Relaxed structures from a DFT study of interstitial H in amorphous InGaZnO4 of low density (4.75 g/cm³)

They can include metastable forms and reference structures, such as a clean host or a free molecule. Learned potentials proposed many of the starting structures, and made any amorphous part.

A periodic cell (24 Ga, 1 H, 24 In, 96 O and 24 Zn atoms, charge +1), relaxed in r2SCAN:
169
Lattice="13.6523 0 0 0 13.6523 0 0 0 13.6523" pbc="T T T"
Zn 7.87 5.084 0.151
In 11.061 9.597 0.172
O 6.125 0.579 0.34
In 12.73 12.87 0.511
O 9.748 5.047 0.591
O 1.786 6.478 0.581
O 11.482 7.672 0.609
O 8.865 9.618 0.72
O 12.672 10.784 0.654
In 2.047 1.809 0.75
O 7.558 6.982 1.042
O 6.682 3.947 1.145
Ga 0.619 5.162 1.148
In 5.381 7.699 1.183
Zn 9.395 13.471 1.188
Ga 7.491 10.769 1.298
O 1.802 3.761 1.389
O 3.561 8.76 1.449
O 4.104 2.05 1.465
O 11.245 13.641 1.724
Zn 4.97 0.195 1.818
Ga 2.067 7.745 1.878
O 0.47 8.593 1.956
O 3.718 12.448 2.052
O 6.147 9.893 2.238
O 8.351 12.031 2.223
Ga 13.634 10.381 2.286
Ga 9.863 4.931 2.397
In 4.051 10.457 2.527
O 13.577 12.357 2.524
In 12.326 7.597 2.586
O 8.906 0.981 2.729
O 13.417 5.778 2.652
Zn 8.402 7.17 2.73
O 1.612 1.29 2.771
Zn 10.648 1.685 2.886
Ga 6.498 4.353 2.892
O 10.416 6.626 3.026
O 1.833 10.689 2.994
In 1.908 12.916 2.991
In 3.333 3.282 3.063
O 10.725 3.562 3.122
O 5.599 7.44 3.245
O 4.748 4.855 3.32
O 8.113 5.224 3.318
O 12.195 9.714 3.323
O 6.167 0.233 3.353
O 2.457 6.751 3.437
Zn 12.027 13.032 3.491
Ga 7.902 13.302 3.473
Zn 6.725 9.015 3.866
Ga 4.204 6.537 4.035
O 12.177 1.302 4.064
In 0.379 2.323 4.174
O 6.85 3.168 4.292
O 8.437 8.122 4.334
O 1.879 3.787 4.356
Ga 5.899 1.618 4.471
In 0.838 5.618 4.469
O 4.088 1.979 4.619
O 3.889 10.066 4.662
Ga 2.156 10.661 4.846
Zn 11.206 3.886 4.939
O 12.373 7.389 5.048
O 13.115 4.077 5.114
In 10.286 7.092 5.105
Zn 12.663 9.486 5.133
O 2.158 12.534 5.051
O 8.167 12.737 5.194
O 11.441 12.571 5.295
In 7.932 4.601 5.499
O 4.109 7.221 5.747
O 6.431 9.453 5.721
O 0.934 9.751 5.743
O 9.944 5.11 5.798
O 0.358 1.199 6.015
Ga 4.667 9.022 6.013
Ga 9.768 12.261 5.98
O 5.904 0.98 6.209
Zn 7.58 7.856 6.204
In 11.883 0.792 6.252
O 1.038 6.182 6.442
Ga 4.187 1.781 6.483
Ga 1.56 13.515 6.495
O 11.37 2.761 6.573
O 6.927 6.068 6.578
O 9.477 7.899 6.804
Zn 13.33 3.357 6.856
O 12.306 9.385 7.033
O 9.546 10.812 7.032
In 7.519 0.104 7.092
O 9.663 0.204 7.068
In 13.102 7.355 7.149
O 8.192 3.345 7.153
O 2.842 0.92 7.346
O 4.946 3.24 7.286
Zn 7.683 10.228 7.28
In 2.667 7.251 7.395
O 0.807 12.316 7.633
Zn 10.033 3.648 7.663
O 3.903 9.039 7.682
In 0.665 10.184 7.807
O 6.936 11.945 7.894
Ga 6.629 3.03 8.051
O 7.024 8.619 8.219
O 1.028 8.212 8.272
O 11.607 6.545 8.435
Ga 9.963 7.425 8.445
In 11.149 10.451 8.413
O 12.223 0.809 8.461
O 0.526 3.146 8.487
In 6.787 6.459 8.631
Zn 4.169 4.32 8.685
O 2.909 5.695 8.718
O 7.064 1.399 8.79
Zn 10.331 0.316 8.854
Zn 1.884 1.685 8.903
Zn 5.233 8.951 9.135
Zn 1.342 4.79 9.2
O 11.09 3.747 9.265
O 6.196 4.418 9.276
O 8.795 6.293 9.347
In 13.179 12.767 9.341
O 13.102 10.718 9.381
Zn 12.567 2.47 9.525
O 10.2 8.931 9.475
O 10.947 12.216 9.517
O 3.086 2.992 9.685
Ga 11.696 5.358 9.883
In 6.658 11.8 9.869
O 5.443 7.189 10.023
O 0.987 0.372 10.154
O 13.462 5.254 10.358
O 5.258 10.414 10.429
O 9.644 0.712 10.558
In 7.762 1.375 10.749
O 8.36 11.042 10.807
Ga 9.431 9.578 10.984
Zn 6.337 4.213 11.191
Ga 9.008 6.289 11.173
O 6.548 13.366 11.2
O 13.345 2.557 11.409
O 10.753 5.832 11.43
Ga 3.149 3.187 11.468
In 10.024 12.445 11.459
Ga 0.807 1.105 11.805
Zn 5.671 6.943 11.841
Ga 0.146 4.306 11.906
O 8.948 8.034 11.903
O 1.989 4.552 11.974
O 7.459 5.69 11.966
O 10.66 10.462 12.034
O 7.237 2.762 12.098
H 11.7 0.606 12.182
O 4.7 3.755 12.219
Zn 5.801 10.202 12.173
O 11.91 13.311 12.197
O 2.504 1.723 12.35
O 6.261 8.566 12.995
Ga 6.991 13.036 12.959
Zn 3.088 5.62 13.138
O 8.825 13.146 13.075
Zn 11.3 5.92 13.368
O 4.769 6.346 13.396
O 0.61 0.469 13.547
O 13.012 4.892 13.452
Ga 8.034 8.257 13.47
O 6.454 11.373 13.524
In 5.705 2.551 13.628

A periodic cell (24 Ga, 1 H, 24 In, 96 O and 24 Zn atoms, charge +1), relaxed in HSE06:
169
Lattice="13.6523 0 0 0 13.6523 0 0 0 13.6523" pbc="T T T"
Zn 7.876 5.087 0.155
In 11.07 9.598 0.168
O 6.083 0.576 0.317
In 12.738 12.868 0.52
O 9.751 5.052 0.599
O 1.759 6.482 0.584
O 11.488 7.687 0.615
O 8.858 9.626 0.72
O 12.665 10.79 0.657
In 2.035 1.813 0.767
O 7.547 6.993 1.028
O 6.683 3.939 1.143
Ga 0.607 5.159 1.159
In 5.364 7.695 1.163
Zn 9.403 13.463 1.194
Ga 7.484 10.775 1.3
O 1.763 3.745 1.414
O 3.555 8.764 1.448
O 4.09 2.06 1.469
O 11.258 13.64 1.721
Zn 4.964 0.198 1.828
Ga 2.06 7.747 1.876
O 0.468 8.595 1.961
O 3.718 12.437 2.067
O 6.139 9.915 2.245
O 8.342 12.035 2.224
Ga 13.63 10.378 2.283
Ga 9.875 4.931 2.401
In 4.047 10.451 2.533
O 13.582 12.346 2.525
In 12.324 7.606 2.592
O 8.93 0.968 2.742
O 13.424 5.798 2.665
Zn 8.405 7.155 2.717
O 1.603 1.261 2.769
Zn 10.669 1.694 2.867
Ga 6.511 4.343 2.89
O 10.419 6.629 3.021
O 1.831 10.685 2.996
In 1.909 12.9 2.986
In 3.353 3.283 3.064
O 10.745 3.567 3.113
O 5.586 7.444 3.211
O 6.188 0.261 3.344
O 4.762 4.848 3.318
O 8.121 5.215 3.307
O 12.199 9.709 3.319
O 2.468 6.731 3.412
Zn 12.036 13.039 3.493
Ga 7.912 13.303 3.48
Zn 6.717 9.014 3.86
Ga 4.209 6.535 4.018
O 12.194 1.304 4.064
In 0.398 2.301 4.173
O 6.861 3.179 4.303
O 1.893 3.765 4.343
O 8.422 8.109 4.322
Ga 5.916 1.626 4.479
In 0.866 5.589 4.453
O 4.111 1.993 4.625
O 3.88 10.064 4.66
Ga 2.153 10.665 4.845
Zn 11.234 3.891 4.932
O 2.16 12.535 5.043
O 13.146 4.054 5.109
In 10.262 7.095 5.096
O 12.325 7.421 5.065
Zn 12.657 9.493 5.139
O 8.169 12.739 5.2
O 11.426 12.598 5.306
In 7.94 4.604 5.505
O 4.1 7.22 5.724
O 6.418 9.441 5.716
O 0.922 9.783 5.748
O 9.945 5.109 5.757
O 0.367 1.184 6.01
Ga 4.657 9.015 6.007
Ga 9.762 12.275 6
In 11.897 0.794 6.246
O 5.913 0.97 6.206
Zn 7.568 7.852 6.202
O 1.024 6.23 6.388
Ga 4.202 1.772 6.484
Ga 1.576 13.506 6.495
O 11.38 2.752 6.565
O 6.933 6.058 6.584
O 9.466 7.887 6.8
Zn 13.345 3.327 6.853
O 12.307 9.401 7.05
In 7.503 0.087 7.108
O 9.632 0.2 7.092
In 13.091 7.37 7.133
O 9.556 10.828 7.054
O 8.197 3.367 7.162
O 2.851 0.919 7.341
O 4.955 3.221 7.297
Zn 7.682 10.236 7.287
In 2.654 7.242 7.373
O 0.844 12.307 7.642
Zn 10.043 3.624 7.663
O 3.891 9.016 7.669
In 0.666 10.178 7.809
O 6.923 11.944 7.918
Ga 6.639 3.038 8.057
O 1.024 8.208 8.246
O 7.011 8.621 8.211
O 11.612 6.558 8.436
Ga 9.97 7.438 8.441
In 11.161 10.458 8.431
O 12.236 0.794 8.45
O 0.535 3.137 8.491
In 6.795 6.467 8.627
Zn 4.172 4.311 8.687
O 2.896 5.676 8.667
O 7.072 1.408 8.787
Zn 10.35 0.287 8.86
Zn 1.904 1.681 8.914
Zn 5.214 8.943 9.133
Zn 1.348 4.778 9.226
O 11.104 3.756 9.262
O 6.202 4.424 9.273
O 8.792 6.321 9.348
In 13.208 12.766 9.328
O 13.124 10.728 9.377
Zn 12.576 2.469 9.527
O 10.207 8.939 9.476
O 10.984 12.209 9.544
O 3.083 3.001 9.708
Ga 11.698 5.369 9.881
In 6.656 11.777 9.886
O 5.446 7.178 10.008
O 0.985 0.37 10.171
O 13.457 5.247 10.369
O 5.251 10.409 10.439
O 9.627 0.689 10.552
In 7.756 1.352 10.74
O 8.382 11.05 10.78
Ga 9.433 9.582 10.981
Zn 6.354 4.193 11.186
Ga 9.002 6.304 11.169
O 6.55 13.35 11.195
O 13.348 2.553 11.422
O 10.745 5.848 11.421
Ga 3.154 3.186 11.489
In 10.023 12.447 11.468
Ga 0.806 1.103 11.82
Zn 5.69 6.957 11.831
Ga 0.14 4.301 11.915
O 8.922 8.047 11.896
O 1.985 4.556 11.963
O 7.464 5.685 11.961
O 10.644 10.46 12.049
O 7.239 2.732 12.085
H 11.676 0.608 12.226
O 4.717 3.729 12.216
Zn 5.733 10.214 12.206
O 11.88 13.318 12.242
O 2.488 1.737 12.374
O 6.248 8.578 13
Ga 6.984 13.042 12.959
Zn 3.046 5.686 13.095
O 8.814 13.143 13.079
Zn 11.299 5.928 13.365
O 4.735 6.378 13.365
O 13.011 4.89 13.457
Ga 8.021 8.277 13.469
O 6.452 11.38 13.525
O 0.613 0.46 13.555
In 5.713 2.548 13.626

A periodic cell (24 Ga, 1 H, 24 In, 96 O and 24 Zn atoms, charge -1), relaxed in r2SCAN:
169
Lattice="13.6523 0 0 0 13.6523 0 0 0 13.6523" pbc="T T T"
Zn 7.879 5.164 0.192
In 12.993 12.547 0.154
O 6.133 0.596 0.273
In 11.113 9.945 0.376
O 13.228 10.466 0.391
O 9.774 5.21 0.589
O 1.743 6.581 0.657
O 11.473 7.904 0.706
In 2.073 1.875 0.76
O 8.843 9.715 0.901
H 10.213 1.294 1.026
Zn 9.669 13.364 0.962
O 7.555 7.03 1.113
O 6.756 3.932 1.156
Ga 0.593 5.22 1.182
In 5.381 7.731 1.228
O 11.111 12.07 1.152
O 1.801 3.837 1.405
Ga 7.509 10.941 1.364
O 4.151 2.119 1.459
O 3.573 8.784 1.599
Zn 5.046 0.255 1.822
Ga 2.113 7.715 2.046
O 8.367 12.378 2.098
Ga 0.177 10.344 2.169
O 3.773 12.553 2.185
O 13.59 12.342 2.309
Ga 9.837 5.026 2.394
O 0.53 8.523 2.4
O 6.188 10.103 2.378
Zn 10.558 1.766 2.535
In 12.293 7.61 2.648
In 4.085 10.543 2.607
O 13.357 5.742 2.712
O 1.704 1.358 2.778
Zn 8.349 7.242 2.808
Ga 6.514 4.373 2.896
O 1.896 10.757 2.984
In 1.84 12.976 2.956
In 3.32 3.298 3.081
O 10.556 3.588 3.129
O 10.372 6.691 3.075
Zn 11.728 12.044 3.064
O 6.412 0.505 3.225
O 12.193 10.026 3.2
O 4.771 4.87 3.331
O 8.085 5.299 3.343
O 5.6 7.509 3.297
O 12.173 1.29 3.545
O 2.491 6.604 3.495
Ga 8.04 13.386 3.601
O 9.42 0.886 3.901
Zn 6.713 9.111 3.926
In 0.281 2.266 4.104
Ga 4.24 6.535 4.093
O 6.873 3.235 4.329
O 1.84 3.702 4.387
O 8.406 8.199 4.41
Ga 5.947 1.678 4.502
In 0.798 5.49 4.526
O 4.135 2.007 4.607
O 3.821 10.114 4.748
Zn 11.194 3.907 4.907
Ga 2.097 10.743 4.866
O 11.136 12.293 4.893
O 12.234 7.625 4.973
O 2.041 12.604 5.04
Zn 12.555 9.676 5.07
O 13.069 3.946 5.215
In 10.208 7.14 5.163
O 7.907 12.432 5.18
In 11.086 0.761 5.29
In 7.941 4.63 5.532
O 0.781 9.925 5.72
O 9.962 5.123 5.806
O 4.066 7.239 5.786
O 6.346 9.444 5.771
Ga 9.578 11.987 5.83
O 0.084 1.074 5.873
Ga 4.588 9.035 6.078
O 5.882 0.926 6.193
Zn 7.483 7.835 6.253
O 11.143 2.501 6.41
O 0.917 6.373 6.367
Ga 4.145 1.75 6.46
Ga 1.372 13.558 6.488
O 6.865 6.042 6.615
Zn 13.081 2.717 6.88
O 9.361 7.808 6.894
O 9.402 10.592 6.929
O 9.627 13.62 6.905
O 12.163 9.518 7.004
In 7.479 -0.001 7.086
In 12.994 7.507 7.106
O 8.174 3.352 7.163
O 2.699 1.011 7.258
O 4.928 3.156 7.339
Zn 7.53 10.184 7.3
In 2.547 7.322 7.411
Zn 10.032 3.565 7.626
O 3.828 9.033 7.743
In 0.468 10.332 7.803
O 0.906 12.377 7.795
O 6.839 11.891 7.923
Ga 6.631 2.98 8.075
O 0.91 8.37 8.242
O 6.885 8.58 8.242
In 10.922 10.518 8.422
O 0.411 3.011 8.465
O 11.58 6.656 8.456
O 2.801 5.655 8.568
Ga 9.905 7.468 8.55
Zn 10.373 0.184 8.704
Zn 4.146 4.349 8.659
In 6.744 6.463 8.689
O 12.214 0.738 8.777
O 7.153 1.355 8.771
Zn 1.875 1.705 8.932
Zn 1.271 4.645 9.046
O 11.123 3.808 9.159
Zn 5.135 8.955 9.248
O 6.169 4.407 9.261
O 12.799 10.933 9.323
O 8.74 6.34 9.451
O 10.033 12.029 9.521
O 10.128 8.967 9.584
In 13.334 12.877 9.62
Zn 12.448 2.429 9.683
O 2.978 3.128 9.701
Ga 11.715 5.399 9.843
In 6.653 11.708 9.902
O 5.383 7.158 10.101
O 1.216 0.435 10.272
O 13.486 5.278 10.299
O 9.888 0.927 10.446
O 5.104 10.45 10.475
In 7.946 1.309 10.744
Ga 9.41 9.658 11.125
O 7.812 10.478 11.106
O 6.641 13.35 11.135
Zn 6.389 4.195 11.164
Ga 9.037 6.348 11.267
O 10.797 5.865 11.424
O 13.352 2.665 11.468
Ga 3.119 3.282 11.493
In 10.413 12.715 11.469
O 12.484 13.077 11.791
Ga 0.719 1.157 11.873
Ga 0.153 4.422 11.905
Zn 5.706 6.946 11.92
O 7.259 2.717 12.025
O 1.993 4.661 12.043
O 7.463 5.697 11.998
O 9.095 8.035 12.099
Zn 6.05 10.168 12.105
O 10.571 10.638 12.144
O 4.732 3.774 12.182
O 2.458 1.836 12.381
Ga 7.042 13.05 12.91
O 8.883 13.262 12.86
O 6.296 8.562 13.088
Zn 3.051 5.71 13.223
O 13.015 5.067 13.441
Zn 11.321 6.166 13.378
O 4.76 6.357 13.474
O 0.617 0.524 13.621
In 5.741 2.576 13.586
Ga 8.09 8.348 13.589
O 6.478 11.436 13.567

A periodic cell (24 Ga, 1 H, 24 In, 96 O and 24 Zn atoms, charge -1), relaxed in HSE06:
169
Lattice="13.6523 0 0 0 13.6523 0 0 0 13.6523" pbc="T T T"
Zn 7.884 5.164 0.194
In 12.998 12.544 0.153
O 6.107 0.596 0.266
In 11.125 9.948 0.348
O 13.231 10.472 0.386
O 9.776 5.216 0.598
O 1.717 6.585 0.663
O 11.478 7.922 0.712
In 2.057 1.875 0.779
O 8.826 9.715 0.902
H 10.261 1.267 1.015
Zn 9.667 13.335 0.951
O 7.54 7.035 1.101
O 11.122 12.054 1.146
O 6.752 3.927 1.155
Ga 0.584 5.215 1.194
In 5.362 7.731 1.206
O 1.769 3.822 1.417
Ga 7.499 10.941 1.365
O 4.135 2.125 1.467
O 3.565 8.789 1.594
Zn 5.031 0.258 1.829
Ga 2.102 7.721 2.043
O 8.352 12.379 2.098
Ga 0.175 10.347 2.164
O 3.761 12.539 2.183
O 13.601 12.34 2.3
Ga 9.849 5.033 2.4
O 0.522 8.528 2.394
O 6.175 10.128 2.389
Zn 10.587 1.793 2.525
In 4.076 10.54 2.605
O 13.362 5.76 2.723
In 12.293 7.619 2.651
O 1.691 1.333 2.781
Zn 8.349 7.229 2.795
Ga 6.522 4.371 2.895
O 1.891 10.752 2.993
In 1.841 12.962 2.964
In 3.332 3.298 3.083
O 10.595 3.61 3.121
O 10.375 6.704 3.067
Zn 11.736 12.032 3.068
O 6.402 0.514 3.231
O 12.212 10.038 3.215
O 4.779 4.865 3.328
O 8.094 5.289 3.332
O 5.585 7.512 3.264
O 2.494 6.601 3.476
O 12.172 1.303 3.587
Ga 8.027 13.387 3.596
O 9.387 0.916 3.865
Zn 6.699 9.11 3.924
In 0.3 2.246 4.121
Ga 4.239 6.534 4.073
O 6.878 3.249 4.338
O 1.844 3.7 4.359
O 8.39 8.184 4.399
Ga 5.954 1.691 4.505
In 0.808 5.474 4.519
O 4.148 2.026 4.622
O 3.823 10.104 4.739
Zn 11.225 3.917 4.911
Ga 2.107 10.739 4.868
O 11.095 12.331 4.881
O 12.206 7.644 4.977
O 2.065 12.595 5.04
In 10.193 7.149 5.15
Zn 12.584 9.668 5.08
O 13.097 3.932 5.221
O 7.911 12.449 5.182
In 10.999 0.786 5.263
In 7.951 4.632 5.538
O 0.796 9.941 5.74
O 9.961 5.133 5.766
O 4.062 7.234 5.764
O 6.341 9.435 5.773
Ga 9.57 11.992 5.847
O 0.181 1.085 5.885
Ga 4.585 9.023 6.069
O 5.897 0.929 6.188
O 0.905 6.415 6.321
Zn 7.48 7.83 6.253
O 11.154 2.492 6.407
Ga 4.166 1.742 6.469
Ga 1.423 13.54 6.505
O 6.879 6.032 6.623
Zn 13.109 2.68 6.876
O 9.366 7.805 6.886
O 9.602 13.632 6.914
O 12.18 9.523 7.022
O 9.409 10.611 6.956
In 12.992 7.517 7.106
In 7.465 13.644 7.096
O 8.184 3.369 7.172
O 2.753 0.975 7.29
O 4.941 3.148 7.346
Zn 7.529 10.188 7.315
In 2.538 7.309 7.39
Zn 10.045 3.54 7.636
O 3.816 9.009 7.725
In 0.488 10.326 7.819
O 0.933 12.364 7.808
O 6.834 11.898 7.943
Ga 6.641 2.99 8.078
O 0.915 8.361 8.231
O 6.873 8.573 8.235
In 10.947 10.508 8.437
O 0.424 2.992 8.476
O 2.789 5.636 8.521
O 11.584 6.666 8.458
Ga 9.907 7.477 8.543
Zn 10.386 0.171 8.71
Zn 4.146 4.339 8.659
In 6.751 6.465 8.687
O 12.224 0.724 8.811
O 7.153 1.362 8.766
Zn 1.899 1.693 8.948
Zn 1.275 4.63 9.069
O 11.132 3.814 9.169
Zn 5.112 8.939 9.243
O 6.178 4.41 9.261
O 12.828 10.932 9.326
O 8.739 6.359 9.447
O 10.09 12.021 9.527
O 10.119 8.973 9.581
In 13.346 12.868 9.635
Zn 12.465 2.431 9.693
O 2.982 3.133 9.724
Ga 11.714 5.409 9.846
In 6.576 11.717 9.906
O 5.385 7.145 10.088
O 1.221 0.421 10.292
O 13.48 5.269 10.31
O 9.855 0.904 10.445
O 5.067 10.439 10.478
In 7.927 1.297 10.735
Ga 9.376 9.669 11.108
O 7.778 10.484 11.059
O 6.623 13.349 11.134
Zn 6.401 4.179 11.165
Ga 9.031 6.362 11.26
O 10.789 5.884 11.417
O 13.366 2.66 11.486
Ga 3.127 3.285 11.515
In 10.408 12.716 11.471
O 12.464 13.05 11.807
Ga 0.743 1.162 11.884
Ga 0.151 4.418 11.915
Zn 5.721 6.956 11.911
O 7.258 2.694 12.021
O 1.992 4.665 12.034
O 7.468 5.693 11.993
O 9.061 8.048 12.086
Zn 6.038 10.176 12.106
O 10.529 10.635 12.146
O 4.746 3.753 12.187
O 2.46 1.849 12.408
Ga 7.032 13.058 12.91
O 8.871 13.256 12.854
O 6.288 8.57 13.088
Zn 3.011 5.775 13.185
O 13.016 5.065 13.446
Zn 11.322 6.17 13.378
O 4.727 6.39 13.446
O 0.624 0.515 13.619
In 5.745 2.572 13.59
Ga 8.079 8.356 13.589
O 6.483 11.442 13.562

A periodic cell (24 Ga, 24 In, 96 O and 24 Zn atoms), relaxed in r2SCAN:
168
Lattice="13.6523 0 0 0 13.6523 0 0 0 13.6523" pbc="T T T"
O 6.111 0.548 0.222
Zn 7.869 5.133 0.19
In 12.999 12.518 0.168
In 11.124 9.918 0.488
O 13.244 10.454 0.453
O 9.765 5.144 0.618
O 1.671 6.566 0.657
O 11.49 7.867 0.746
In 2.034 1.858 0.782
O 8.833 9.626 0.84
O 7.532 6.992 1.082
Zn 9.531 13.065 1.132
O 6.728 3.919 1.161
Ga 0.574 5.171 1.199
In 5.362 7.762 1.189
O 11.155 12.062 1.24
Ga 7.391 10.738 1.271
O 4.117 2.079 1.446
O 1.771 3.797 1.469
O 3.502 8.75 1.564
Zn 4.978 0.211 1.74
Ga 2.06 7.699 2.039
O 6.059 9.859 2.235
Ga 0.155 10.354 2.236
O 8.214 11.987 2.248
O 3.734 12.504 2.157
O 13.619 12.408 2.324
Ga 9.836 4.966 2.418
O 0.499 8.518 2.481
O 9.275 0.713 2.555
In 4.011 10.492 2.577
O 13.377 5.702 2.743
In 12.3 7.532 2.669
O 1.708 1.368 2.84
Zn 8.366 7.195 2.761
Ga 6.516 4.32 2.909
O 1.856 10.762 3.037
In 1.86 12.979 3.011
Zn 10.678 1.74 3.097
In 3.321 3.245 3.106
O 10.367 6.644 3.081
O 6.276 0.479 3.192
O 10.649 3.606 3.217
Zn 11.836 12.18 3.19
O 8.094 5.249 3.345
O 5.593 7.394 3.251
O 12.185 10.142 3.264
O 4.781 4.784 3.397
Ga 7.927 13.394 3.36
O 2.508 6.582 3.469
Zn 6.668 8.983 3.853
O 12.245 1.248 3.976
Ga 4.247 6.474 4.096
In 0.371 2.305 4.223
O 6.936 3.154 4.318
O 8.387 8.141 4.383
Ga 5.925 1.643 4.517
O 1.9 3.731 4.467
In 0.882 5.555 4.523
O 4.122 1.993 4.672
O 3.797 10.081 4.72
Ga 2.09 10.726 4.911
Zn 11.23 3.966 5.004
O 12.24 7.615 4.958
Zn 12.529 9.664 5.088
O 11.31 12.495 5.051
O 2.081 12.596 5.1
O 8.108 12.944 5.121
O 13.125 4.067 5.225
In 10.205 7.152 5.155
In 7.929 4.646 5.524
O 6.336 9.486 5.668
O 9.949 5.154 5.849
O 4.066 7.219 5.775
O 0.748 9.946 5.758
Ga 9.659 12.247 5.806
Ga 4.597 9.012 6.031
In 11.82 0.677 6.103
O 0.275 1.154 6.082
O 5.908 0.963 6.238
Zn 7.538 7.892 6.255
O 0.951 6.406 6.387
Ga 4.206 1.789 6.532
O 11.302 2.645 6.525
O 6.907 6.087 6.613
Ga 1.54 13.531 6.6
O 9.383 10.739 6.747
Zn 13.233 3.19 6.93
O 9.438 7.908 6.89
O 9.749 0.09 7.023
O 12.108 9.488 7.012
In 7.568 0.181 7.139
O 8.19 3.358 7.142
In 13 7.504 7.114
Zn 7.482 10.312 7.112
O 2.814 0.998 7.377
O 4.966 3.211 7.396
In 2.558 7.367 7.45
Zn 10.029 3.612 7.65
O 3.862 9.053 7.705
In 0.366 10.339 7.821
O 6.994 12.011 7.88
O 0.93 12.358 7.854
Ga 6.672 3.072 8.132
O 6.961 8.663 8.137
O 0.888 8.402 8.273
In 10.753 10.531 8.333
O 11.602 6.593 8.444
O 12.158 0.663 8.546
Ga 9.949 7.448 8.533
O 0.442 3.083 8.555
O 2.832 5.722 8.635
Zn 4.175 4.415 8.699
In 6.767 6.542 8.672
O 7.263 1.478 8.847
Zn 10.294 0.116 8.871
Zn 1.915 1.759 8.968
O 11.115 3.78 9.202
Zn 1.345 4.709 9.223
Zn 5.223 9.09 9.159
O 12.588 11.05 9.217
O 6.196 4.489 9.296
O 8.763 6.34 9.426
Zn 12.439 2.383 9.604
O 10.188 8.948 9.572
O 9.723 11.953 9.604
In 13.316 12.901 9.611
O 2.979 3.197 9.742
Ga 11.734 5.37 9.866
In 7.229 11.642 9.858
O 5.424 7.284 10.049
O 1.138 0.503 10.255
O 5.422 10.595 10.299
O 13.493 5.313 10.362
O 9.997 0.883 10.596
In 8.041 1.361 10.818
O 6.898 13.29 11.093
Zn 6.381 4.204 11.195
Ga 9.051 6.269 11.245
Ga 9.582 9.539 11.199
O 7.99 10.361 11.281
O 13.276 2.654 11.44
O 10.802 5.78 11.441
Ga 3.109 3.276 11.546
In 10.397 12.615 11.57
O 12.487 13.035 11.768
Ga 0.656 1.175 11.888
Ga 0.101 4.389 11.938
Zn 5.681 6.986 11.864
O 7.459 5.705 11.995
Zn 6.093 10.163 11.996
O 7.3 2.755 12.07
O 1.953 4.64 12.076
O 9.213 7.92 12.122
O 4.739 3.732 12.197
O 10.721 10.57 12.197
O 2.401 1.829 12.393
Ga 7.07 13.002 12.896
O 6.311 8.562 13.028
O 8.926 13.202 12.998
Zn 2.994 5.789 13.181
Zn 11.291 6.131 13.404
O 4.708 6.413 13.402
O 12.973 5.002 13.486
Ga 8.092 8.266 13.515
O 6.421 11.405 13.515
O 0.535 0.56 13.639
In 5.751 2.544 13.601
